Relaxed structures from a DFT study of Se at the Σ9 (221)[1-10] symmetric tilt grain boundary in fcc Cu

They can include metastable forms and reference structures, such as a clean host or a free molecule. Learned potentials proposed many of the starting structures, and made any amorphous part.

A periodic cell (Cu159Se), relaxed in r2SCAN with the first 24 atoms held:
160
Lattice="5.0567 7.5851 0 -5.0567 7.5851 0 0 0 24.3459" pbc="T T T"
Cu 0 0.867 0.545
Cu -2.528 8.452 0.545
Cu 0 8.452 0.545
Cu 2.528 8.452 0.545
Cu -1.264 2.915 1.049
Cu 1.264 2.915 1.049
Cu -1.264 10.5 1.049
Cu 1.264 10.5 1.049
Cu -2.529 5.087 1.557
Cu 0 5.087 1.557
Cu 2.529 5.087 1.557
Cu 0 12.672 1.557
Cu -3.793 8.88 22.789
Cu -1.264 8.88 22.789
Cu 1.264 8.88 22.789
Cu 3.793 8.88 22.789
Cu -2.529 6.708 23.297
Cu 0 6.707 23.297
Cu 2.529 6.708 23.297
Cu 0 14.293 23.297
Cu -1.264 4.66 23.801
Cu 1.264 4.66 23.801
Cu -1.264 12.245 23.801
Cu 1.264 12.245 23.801
Cu -3.789 7.142 2.21
Cu -1.261 7.14 2.213
Cu 1.267 7.14 2.21
Cu 3.796 7.142 2.212
Cu 0.007 1.673 2.857
Cu -2.521 9.261 2.853
Cu 0.007 9.26 2.852
Cu 2.536 9.259 2.857
Cu -1.257 3.811 3.38
Cu 1.272 3.809 3.381
Cu -1.257 11.396 3.382
Cu 1.273 11.394 3.381
Cu -2.521 5.899 3.981
Cu 0.01 5.9 3.981
Cu 2.539 5.904 3.982
Cu 0.008 13.489 3.982
Cu -3.781 7.993 4.61
Cu -1.252 7.988 4.601
Cu 1.278 7.993 4.609
Cu 3.806 7.995 4.618
Cu 0.012 2.539 5.186
Cu -2.519 10.121 5.182
Cu 0.018 10.12 5.181
Cu 2.546 10.125 5.186
Cu -1.249 4.648 5.765
Cu 1.276 4.652 5.76
Cu -1.248 12.233 5.768
Cu 1.283 12.237 5.761
Cu -2.514 6.736 6.39
Cu 0.022 6.735 6.389
Cu 2.549 6.737 6.392
Cu 0.016 14.322 6.392
Cu -1.243 8.82 6.922
Cu -3.791 8.84 6.97
Cu 1.303 8.839 6.969
Cu 3.813 8.846 6.981
Cu 0.014 3.396 7.546
Cu -2.536 10.996 7.52
Cu 0.05 10.996 7.52
Cu 2.556 10.979 7.547
Cu -1.242 5.493 8.173
Cu 1.29 5.487 8.175
Cu -1.241 13.089 8.181
Cu 1.285 13.071 8.176
Cu -2.533 7.541 8.795
Cu 0.053 7.54 8.794
Cu -5.038 7.581 8.794
Cu 2.558 7.579 8.794
Cu -1.239 2.129 9.32
Cu 1.234 2.132 9.33
Cu 1.347 9.712 9.332
Se -1.238 9.698 9.35
Cu -2.494 4.262 9.95
Cu 0.021 4.262 9.95
Cu 2.525 4.319 9.999
Cu 0.061 11.903 9.999
Cu -3.755 6.327 10.626
Cu -1.236 6.303 10.636
Cu 1.282 6.325 10.628
Cu 3.821 6.321 10.63
Cu 0.024 0.89 11.154
Cu 2.574 8.473 11.155
Cu -2.538 8.46 11.285
Cu 0.077 8.459 11.285
Cu -1.232 2.947 11.629
Cu 1.26 2.962 11.647
Cu 1.334 10.545 11.645
Cu -1.232 10.552 11.666
Cu -2.503 6.643 12.746
Cu 0.01 6.642 12.748
Cu 2.543 6.703 12.731
Cu 0.022 14.288 12.729
Cu -1.247 4.62 13.28
Cu 1.298 4.648 13.274
Cu 1.268 12.232 13.27
Cu -1.246 12.253 13.262
Cu 0.02 2.463 13.747
Cu 2.555 10.048 13.746
Cu -2.508 10.057 13.729
Cu 0.028 10.055 13.73
Cu -3.767 8 14.401
Cu -1.246 8.002 14.387
Cu 1.276 7.998 14.402
Cu 3.812 7.999 14.405
Cu -2.511 5.884 15.064
Cu 0.015 5.884 15.065
Cu 2.545 5.897 15.059
Cu 0.017 13.482 15.057
Cu -1.247 3.743 15.592
Cu 1.283 3.748 15.58
Cu -1.247 11.338 15.572
Cu 1.281 11.332 15.579
Cu 0.018 1.655 16.174
Cu -2.509 9.247 16.167
Cu 0.012 9.246 16.168
Cu 2.542 9.24 16.175
Cu -3.778 7.159 16.811
Cu -1.252 7.161 16.806
Cu 1.276 7.159 16.812
Cu 3.806 7.159 16.813
Cu -2.516 5.03 17.385
Cu 0.012 5.031 17.385
Cu 2.541 5.031 17.38
Cu 0.014 12.616 17.378
Cu -1.252 2.918 17.961
Cu 1.276 2.921 17.957
Cu -1.252 10.509 17.955
Cu 1.276 10.505 17.957
Cu 0.011 0.839 18.585
Cu -2.519 8.426 18.581
Cu 0.009 8.425 18.581
Cu 2.537 8.423 18.586
Cu -3.784 6.318 19.166
Cu -1.256 6.32 19.166
Cu 1.274 6.318 19.167
Cu 3.802 6.316 19.165
Cu -2.52 4.189 19.735
Cu 0.008 4.189 19.735
Cu 2.537 4.189 19.732
Cu 0.009 11.774 19.732
Cu -1.259 2.1 20.365
Cu 1.27 2.102 20.365
Cu -1.259 9.687 20.362
Cu 1.269 9.686 20.365
Cu 0.005 0.011 20.967
Cu -2.524 7.597 20.966
Cu 0.005 7.597 20.966
Cu 2.534 7.596 20.968
Cu -1.26 5.461 21.491
Cu 1.269 5.461 21.491
Cu -1.26 13.046 21.49
Cu 1.269 13.046 21.491
Cu 0.002 3.346 22.135
Cu -2.526 10.932 22.134
Cu 0.002 10.931 22.134
Cu 2.53 10.931 22.135

A slab (Cu160Se), relaxed in r2SCAN with the first 24 atoms held:
161
Lattice="5.0567 7.5851 0 -5.0567 7.5851 0 0 0 36.21" pbc="T T F"
Cu -3.795 8.882 16.549
Cu -1.267 8.882 16.549
Cu 1.262 8.882 16.549
Cu 3.79 8.882 16.549
Cu -2.531 6.708 17.066
Cu -0.002 6.707 17.066
Cu 2.526 6.708 17.066
Cu -0.002 14.293 17.066
Cu -1.267 4.665 17.564
Cu 1.262 4.665 17.564
Cu -1.267 12.25 17.564
Cu 1.262 12.25 17.564
Cu -0.002 0.872 18.65
Cu -2.531 8.457 18.65
Cu -0.002 8.457 18.65
Cu 2.526 8.457 18.65
Cu -1.267 2.915 19.148
Cu 1.262 2.915 19.148
Cu -1.267 10.5 19.148
Cu 1.262 10.5 19.148
Cu -2.531 5.089 19.665
Cu -0.002 5.089 19.665
Cu 2.526 5.089 19.665
Cu -0.002 12.674 19.665
Se -3.786 8.716 5.779
Cu -2.492 6.76 6.434
Cu -0.026 14.345 6.433
Cu 0.017 6.714 6.485
Cu 2.522 6.713 6.484
Cu 1.269 4.64 6.982
Cu -1.276 4.665 6.982
Cu -1.243 12.25 6.982
Cu 1.269 12.244 6.997
Cu -0.019 2.527 7.452
Cu -2.501 10.113 7.451
Cu 0.015 10.142 7.543
Cu 2.522 10.142 7.543
Cu 1.269 8.068 8.114
Cu -3.788 8.035 8.212
Cu -1.227 8.048 8.153
Cu 3.766 8.047 8.153
Cu -2.518 5.912 8.765
Cu 0.009 5.909 8.768
Cu 2.528 5.908 8.768
Cu -0.001 13.497 8.765
Cu -1.237 3.759 9.308
Cu 1.268 3.763 9.308
Cu -1.283 11.344 9.308
Cu 1.268 11.375 9.344
Cu 0.002 1.685 9.941
Cu -2.521 9.27 9.941
Cu 0.006 9.27 9.937
Cu 2.532 9.27 9.936
Cu -3.79 7.168 10.54
Cu -1.263 7.169 10.539
Cu 1.268 7.171 10.534
Cu 3.797 7.169 10.537
Cu -2.517 5.042 11.112
Cu 0.001 5.05 11.11
Cu 2.531 5.049 11.109
Cu -0.007 12.627 11.112
Cu -1.263 2.941 11.72
Cu 1.266 2.947 11.714
Cu -1.262 10.526 11.719
Cu 1.267 10.525 11.713
Cu 0.001 0.847 12.336
Cu -2.526 8.431 12.336
Cu 0.001 8.431 12.329
Cu 2.531 8.431 12.329
Cu -3.79 6.323 12.899
Cu -1.264 6.327 12.909
Cu 1.266 6.325 12.908
Cu 3.796 6.327 12.909
Cu -2.53 4.203 13.487
Cu -0.001 4.205 13.485
Cu 2.531 4.205 13.485
Cu 0.003 11.788 13.487
Cu -1.264 2.108 14.122
Cu 1.265 2.108 14.117
Cu -1.263 9.692 14.122
Cu 1.265 9.691 14.117
Cu 0 0.015 14.721
Cu -2.53 7.599 14.722
Cu -0.001 7.6 14.719
Cu 2.528 7.6 14.719
Cu -1.266 5.469 15.246
Cu 1.263 5.47 15.248
Cu -1.264 13.055 15.246
Cu 1.263 13.058 15.247
Cu 0 3.353 15.889
Cu -2.53 10.938 15.889
Cu 0 10.938 15.89
Cu 2.527 10.938 15.89
Cu -3.793 7.145 20.325
Cu -1.265 7.145 20.325
Cu 1.263 7.145 20.325
Cu 3.792 7.145 20.325
Cu -0.001 1.678 20.967
Cu -2.529 9.263 20.967
Cu -0.002 9.263 20.967
Cu 2.527 9.264 20.967
Cu -1.265 3.809 21.492
Cu 1.264 3.81 21.493
Cu -1.265 11.395 21.493
Cu 1.263 11.395 21.493
Cu -2.528 5.901 22.097
Cu 0 5.901 22.096
Cu 2.528 5.901 22.096
Cu 0 13.486 22.097
Cu -3.793 7.996 22.727
Cu -1.264 7.996 22.727
Cu 1.264 7.996 22.727
Cu 3.792 7.995 22.727
Cu 0 2.537 23.303
Cu -2.528 10.122 23.303
Cu 0.001 10.122 23.303
Cu 2.529 10.122 23.303
Cu -1.264 4.64 23.883
Cu 1.264 4.64 23.884
Cu -1.265 12.225 23.884
Cu 1.264 12.226 23.884
Cu -2.528 6.733 24.502
Cu 0 6.733 24.502
Cu 2.528 6.733 24.503
Cu 0 14.318 24.503
Cu -3.792 8.848 25.093
Cu -1.264 8.847 25.092
Cu 1.264 8.847 25.092
Cu 3.793 8.847 25.093
Cu 0.001 3.382 25.677
Cu -2.527 10.967 25.677
Cu 0.001 10.967 25.677
Cu 2.529 10.967 25.677
Cu -1.262 5.468 26.286
Cu 1.266 5.468 26.287
Cu -1.262 13.053 26.286
Cu 1.266 13.053 26.287
Cu -2.527 7.577 26.875
Cu 0.002 7.577 26.875
Cu 2.53 7.576 26.875
Cu 0.002 15.162 26.875
Cu -1.262 2.126 27.439
Cu 1.266 2.126 27.439
Cu -1.262 9.711 27.439
Cu 1.266 9.711 27.439
Cu -2.526 4.263 28.106
Cu 0.002 4.263 28.107
Cu 2.53 4.263 28.107
Cu 0.001 11.848 28.106
Cu -3.791 6.336 28.669
Cu -1.262 6.337 28.668
Cu 1.266 6.337 28.669
Cu 3.794 6.336 28.669
Cu 0.001 0.837 29.222
Cu -2.527 8.422 29.222
Cu 0.002 8.422 29.221
Cu 2.53 8.422 29.222
Cu -1.263 2.908 29.733
Cu 1.266 2.909 29.733
Cu -1.263 10.493 29.733
Cu 1.266 10.494 29.732

A slab (Cu159Se), relaxed in r2SCAN with the first 24 atoms held:
160
Lattice="5.0567 7.5851 0 -5.0567 7.5851 0 0 0 36.21" pbc="T T F"
Cu -3.795 8.882 16.549
Cu -1.267 8.882 16.549
Cu 1.262 8.882 16.549
Cu 3.79 8.882 16.549
Cu -2.531 6.708 17.066
Cu -0.002 6.707 17.066
Cu 2.526 6.708 17.066
Cu -0.002 14.293 17.066
Cu -1.267 4.665 17.564
Cu 1.262 4.665 17.564
Cu -1.267 12.25 17.564
Cu 1.262 12.25 17.564
Cu -0.002 0.872 18.65
Cu -2.531 8.457 18.65
Cu -0.002 8.457 18.65
Cu 2.526 8.457 18.65
Cu -1.267 2.915 19.148
Cu 1.262 2.915 19.148
Cu -1.267 10.5 19.148
Cu 1.262 10.5 19.148
Cu -2.531 5.089 19.665
Cu -0.002 5.089 19.665
Cu 2.526 5.089 19.665
Cu -0.002 12.674 19.665
Cu -2.526 6.702 6.481
Cu 0.003 6.702 6.48
Cu 2.531 6.702 6.479
Cu 0.003 14.287 6.48
Cu -1.261 4.631 6.992
Cu 1.267 4.631 6.991
Cu -1.261 12.216 6.991
Cu 1.267 12.216 6.992
Cu 0.003 2.546 7.545
Cu -2.525 10.13 7.545
Cu 0.003 10.13 7.545
Cu 2.531 10.131 7.546
Cu -3.79 8.057 8.107
Cu -1.261 8.056 8.107
Cu 1.267 8.056 8.107
Cu 3.796 8.056 8.107
Cu -2.525 5.919 8.775
Cu 0.004 5.92 8.774
Cu 2.532 5.92 8.774
Cu 0.003 13.505 8.774
Cu -1.261 3.786 9.339
Cu 1.267 3.786 9.338
Cu -1.261 11.37 9.338
Cu 1.267 11.37 9.339
Cu 0.003 1.677 9.927
Cu -2.525 9.262 9.927
Cu 0.003 9.262 9.927
Cu 2.532 9.262 9.927
Cu -3.79 7.175 10.537
Cu -1.262 7.175 10.536
Cu 1.266 7.176 10.537
Cu 3.795 7.176 10.537
Cu -2.527 5.056 11.122
Cu 0.001 5.056 11.122
Cu 2.53 5.056 11.121
Cu 0.001 12.641 11.121
Cu -1.263 2.941 11.712
Cu 1.265 2.942 11.711
Cu -1.263 10.527 11.71
Cu 1.265 10.526 11.711
Cu 0.001 0.849 12.329
Cu -2.527 8.434 12.33
Cu 0.001 8.434 12.33
Cu 2.529 8.434 12.329
Cu -3.792 6.331 12.912
Cu -1.263 6.331 12.912
Cu 1.265 6.331 12.911
Cu 3.794 6.33 12.91
Cu -2.528 4.204 13.488
Cu 0 4.204 13.487
Cu 2.528 4.204 13.486
Cu 0 11.789 13.486
Cu -1.264 2.109 14.118
Cu 1.264 2.109 14.117
Cu -1.264 9.695 14.117
Cu 1.265 9.694 14.118
Cu 0 0.018 14.72
Cu -2.529 7.604 14.722
Cu 0 7.604 14.722
Cu 2.529 7.603 14.72
Cu -1.266 5.472 15.247
Cu 1.263 5.471 15.246
Cu -1.265 13.056 15.246
Cu 1.263 13.056 15.247
Cu -0.001 3.353 15.89
Cu -2.53 10.938 15.89
Cu -0.001 10.938 15.89
Cu 2.528 10.938 15.89
Cu -3.794 7.144 20.325
Cu -1.266 7.147 20.33
Cu 1.261 7.145 20.325
Cu 3.79 7.144 20.323
Cu -0.001 1.676 20.966
Cu -2.529 9.261 20.968
Cu -0.003 9.261 20.968
Cu 2.527 9.261 20.966
Cu -1.266 3.807 21.491
Cu 1.261 3.808 21.49
Cu -1.265 11.395 21.492
Cu 1.264 11.393 21.49
Cu -2.53 5.901 22.098
Cu -0.002 5.902 22.097
Cu 2.525 5.901 22.095
Cu 0 13.486 22.095
Cu -3.791 7.996 22.729
Cu -1.265 7.995 22.745
Cu 1.261 7.995 22.73
Cu 3.792 7.994 22.726
Cu 0.001 2.535 23.301
Cu -2.527 10.124 23.301
Cu -0.002 10.123 23.302
Cu 2.527 10.12 23.301
Cu -1.265 4.641 23.876
Cu 1.264 4.639 23.882
Cu -1.265 12.227 23.885
Cu 1.262 12.223 23.882
Cu -2.533 6.728 24.513
Cu 0.003 6.729 24.513
Cu 2.527 6.731 24.5
Cu 0 14.316 24.5
Cu -3.791 8.847 25.091
Cu 1.261 8.848 25.091
Cu 3.792 8.847 25.089
Cu -1.265 8.851 25.109
Cu -0.001 3.383 25.669
Cu -2.528 10.964 25.681
Cu 0 10.964 25.681
Cu 2.53 10.968 25.669
Cu -1.264 5.463 26.279
Cu 1.274 5.461 26.293
Cu -1.263 13.047 26.288
Cu 1.256 13.045 26.293
Cu -2.526 7.585 26.884
Cu -0.002 7.585 26.884
Cu 2.527 7.579 26.865
Cu 0.002 15.164 26.865
Cu -1.263 2.127 27.425
Cu 1.256 2.128 27.436
Cu 1.274 9.713 27.436
Cu -1.264 9.735 27.456
Cu -2.534 4.257 28.099
Cu 0.006 4.258 28.099
Cu 2.533 4.267 28.118
Cu -0.004 11.851 28.119
Cu 3.793 6.369 28.64
Cu -3.787 6.345 28.665
Cu -1.263 6.323 28.656
Cu 1.26 6.346 28.665
Cu 0.002 0.844 29.208
Cu -2.536 8.406 29.232
Cu 0.01 8.406 29.232
Cu 2.531 8.43 29.207
Cu -1.263 2.913 29.723
Cu 1.236 2.922 29.762
Cu 1.296 10.509 29.763
Se -1.262 10.417 30.035

A slab (Cu160Se), relaxed in r2SCAN with the first 24 atoms held:
161
Lattice="5.0567 7.5851 0 -5.0567 7.5851 0 0 0 36.21" pbc="T T F"
Cu -3.795 8.882 16.549
Cu -1.267 8.882 16.549
Cu 1.262 8.882 16.549
Cu 3.79 8.882 16.549
Cu -2.531 6.708 17.066
Cu -0.002 6.707 17.066
Cu 2.526 6.708 17.066
Cu -0.002 14.293 17.066
Cu -1.267 4.665 17.564
Cu 1.262 4.665 17.564
Cu -1.267 12.25 17.564
Cu 1.262 12.25 17.564
Cu -0.002 0.872 18.65
Cu -2.531 8.457 18.65
Cu -0.002 8.457 18.65
Cu 2.526 8.457 18.65
Cu -1.267 2.915 19.148
Cu 1.262 2.915 19.148
Cu -1.267 10.5 19.148
Cu 1.262 10.5 19.148
Cu -2.531 5.089 19.665
Cu -0.002 5.089 19.665
Cu 2.526 5.089 19.665
Cu -0.002 12.674 19.665
Se 1.26 5.685 4.87
Cu -0.072 6.795 6.41
Cu 2.602 6.791 6.409
Cu -2.553 6.721 6.497
Cu 0.027 14.306 6.496
Cu 1.267 4.559 6.935
Cu -1.274 4.633 6.991
Cu -1.248 12.217 6.992
Cu 1.267 12.21 6.994
Cu -0.008 2.519 7.562
Cu -2.515 10.104 7.563
Cu 0.003 10.118 7.551
Cu 2.53 10.119 7.551
Cu -1.26 8.043 8.127
Cu 1.266 8.05 8.126
Cu 3.791 8.043 8.126
Cu -3.791 8.056 8.14
Cu 0.011 5.927 8.746
Cu 2.523 5.927 8.745
Cu -2.518 5.913 8.774
Cu -0.005 13.499 8.774
Cu -1.256 3.788 9.328
Cu 1.266 3.8 9.303
Cu -1.268 11.373 9.329
Cu 1.266 11.366 9.341
Cu 0.003 1.678 9.944
Cu -2.527 9.263 9.945
Cu 0.002 9.265 9.937
Cu 2.532 9.264 9.936
Cu -3.791 7.169 10.536
Cu -1.262 7.171 10.544
Cu 1.266 7.172 10.539
Cu 3.793 7.172 10.543
Cu -2.527 5.054 11.12
Cu 0.002 5.054 11.112
Cu 2.528 5.055 11.112
Cu 0 12.639 11.119
Cu -1.262 2.945 11.709
Cu 1.266 2.949 11.706
Cu -1.264 10.53 11.709
Cu 1.265 10.526 11.716
Cu 0.003 0.848 12.333
Cu -2.531 8.433 12.333
Cu 0 8.433 12.333
Cu 2.528 8.433 12.333
Cu -3.791 6.329 12.914
Cu -1.263 6.328 12.911
Cu 1.265 6.326 12.909
Cu 3.793 6.328 12.911
Cu -2.528 4.203 13.487
Cu 0 4.204 13.485
Cu 2.529 4.204 13.484
Cu 0.001 11.788 13.486
Cu -1.263 2.11 14.116
Cu 1.264 2.111 14.117
Cu -1.267 9.695 14.115
Cu 1.264 9.693 14.12
Cu -0.001 0.017 14.723
Cu -2.529 7.602 14.723
Cu 0 7.601 14.722
Cu 2.527 7.601 14.721
Cu -1.266 5.471 15.247
Cu 1.264 5.47 15.247
Cu -1.264 13.055 15.246
Cu 1.263 13.055 15.247
Cu -0.001 3.353 15.89
Cu -2.53 10.939 15.889
Cu -0.002 10.938 15.889
Cu 2.528 10.938 15.89
Cu -3.793 7.145 20.324
Cu -1.265 7.145 20.325
Cu 1.264 7.145 20.325
Cu 3.792 7.145 20.325
Cu -0.001 1.678 20.967
Cu -2.529 9.263 20.968
Cu 0 9.263 20.967
Cu 2.527 9.263 20.967
Cu -1.264 3.81 21.493
Cu 1.264 3.81 21.493
Cu -1.265 11.395 21.493
Cu 1.264 11.395 21.493
Cu -2.528 5.901 22.097
Cu 0 5.901 22.097
Cu 2.529 5.901 22.097
Cu 0 13.486 22.097
Cu -3.792 7.995 22.727
Cu -1.264 7.996 22.727
Cu 1.264 7.995 22.728
Cu 3.793 7.995 22.727
Cu 0.001 2.537 23.302
Cu -2.527 10.122 23.303
Cu 0.001 10.122 23.303
Cu 2.53 10.122 23.302
Cu -1.263 4.64 23.885
Cu 1.265 4.64 23.884
Cu -1.263 12.225 23.885
Cu 1.265 12.226 23.884
Cu -2.527 6.733 24.503
Cu 0.002 6.733 24.503
Cu 2.53 6.732 24.503
Cu 0.001 14.318 24.503
Cu -3.791 8.847 25.093
Cu -1.263 8.847 25.093
Cu 1.266 8.847 25.092
Cu 3.794 8.847 25.092
Cu 0.003 3.382 25.678
Cu -2.526 10.967 25.678
Cu 0.002 10.967 25.677
Cu 2.531 10.967 25.677
Cu -1.261 5.468 26.287
Cu 1.268 5.468 26.287
Cu -1.261 13.053 26.287
Cu 1.268 13.053 26.286
Cu -2.525 7.577 26.875
Cu 0.003 7.577 26.875
Cu 2.531 7.576 26.875
Cu 0.003 15.162 26.875
Cu -1.261 2.125 27.439
Cu 1.268 2.126 27.44
Cu -1.26 9.71 27.44
Cu 1.268 9.71 27.439
Cu -2.525 4.262 28.106
Cu 0.004 4.263 28.107
Cu 2.532 4.262 28.107
Cu 0.003 11.847 28.106
Cu -3.789 6.336 28.668
Cu -1.261 6.336 28.668
Cu 1.268 6.337 28.669
Cu 3.796 6.336 28.668
Cu 0.003 0.837 29.222
Cu -2.525 8.422 29.223
Cu 0.003 8.422 29.223
Cu 2.531 8.422 29.222
Cu -1.261 2.908 29.732
Cu 1.268 2.908 29.734
Cu -1.261 10.493 29.734
Cu 1.267 10.492 29.733
